Relaxed surfaces of TiV2 (I4/mmm)

Miller indices refer to the conventional cell with roughly a = 3.0 Å, c = 9.2 Å. A slab's termination, or an adsorbate's site, needn't be the most stable one. Unless it was free, the lattice is the bulk crystal's, which may come from another functional.

A (001) slab (4 Ti and 8 V atoms), relaxed in RPBE with the first 6 atoms held:
12
Lattice="4.3898 0 0 0 4.3899 0 0 0 22.3931" pbc="T T F"
V 0 0 6.205
V 2.195 2.195 6.205
V 2.195 0 7.386
V 0 2.195 7.386
Ti 0 0 9.081
Ti 2.195 2.195 9.081
V 2.195 0 10.77
V 0 2.195 10.77
V 0 0 12.14
V 2.195 2.195 12.14
Ti 2.195 0 13.645
Ti 0 2.195 13.645

A (001) slab (4 Ti and 8 V atoms), relaxed in RPBE with the first 6 atoms held:
12
Lattice="4.3898 0 0 0 4.3899 0 0 0 22.3931" pbc="T T F"
Ti 2.195 0 6.285
Ti 0 2.195 6.285
V 0 0 7.831
V 2.195 2.195 7.831
V 2.195 0 9.081
V 0 2.195 9.081
Ti 0 0 10.803
Ti 2.195 2.195 10.803
V 2.195 0 12.502
V 0 2.195 12.502
V 0 0 13.681
V 2.195 2.195 13.681

A (001) slab with N added as an adsorbate (1 N, 8 Ti and 16 V atoms), relaxed in RPBE with the first 12 atoms held:
25
Lattice="4.3898 4.3899 0 -4.3898 4.3899 0 0 0 22.3931" pbc="T T F"
V 0 0 6.205
V -2.195 2.195 6.205
V 2.195 2.195 6.205
V 0 4.39 6.205
V 0 2.195 7.386
V -2.195 4.39 7.386
V 2.195 4.39 7.386
V 0 6.585 7.386
Ti 0 0 9.081
Ti -2.195 2.195 9.081
Ti 2.195 2.195 9.081
Ti 0 4.39 9.081
V 0 2.234 10.788
V -2.156 4.39 10.788
V 2.156 4.39 10.788
V 0 6.546 10.787
V 0 0.001 11.953
V -2.195 2.196 12.158
V 2.195 2.196 12.158
V 0 4.39 12.189
Ti 0 2.083 13.719
Ti -2.307 4.391 13.719
Ti 2.307 4.391 13.719
Ti 0 6.697 13.718
N 0 0 14.079

A (001) slab with N added as an adsorbate (1 N, 8 Ti and 16 V atoms), relaxed in RPBE with the first 12 atoms held:
25
Lattice="4.3898 4.3899 0 -4.3898 4.3899 0 0 0 22.3931" pbc="T T F"
Ti 0 2.195 6.285
Ti -2.195 4.39 6.285
Ti 2.195 4.39 6.285
Ti 0 6.585 6.285
V 0 0 7.831
V -2.195 2.195 7.831
V 2.195 2.195 7.831
V 0 4.39 7.831
V 0 2.195 9.081
V -2.195 4.39 9.081
V 2.195 4.39 9.081
V 0 6.585 9.081
Ti 0 4.435 10.815
Ti -2.149 6.586 10.814
Ti 2.149 6.586 10.814
Ti 0 8.732 10.813
V 0 2.191 12.2
V -2.199 4.395 12.542
V 2.199 4.395 12.542
V 0 6.584 12.591
V 0 0.216 13.78
V -1.98 2.198 13.781
V 1.98 2.198 13.781
V 0 4.176 13.782
N 0 2.196 14.272
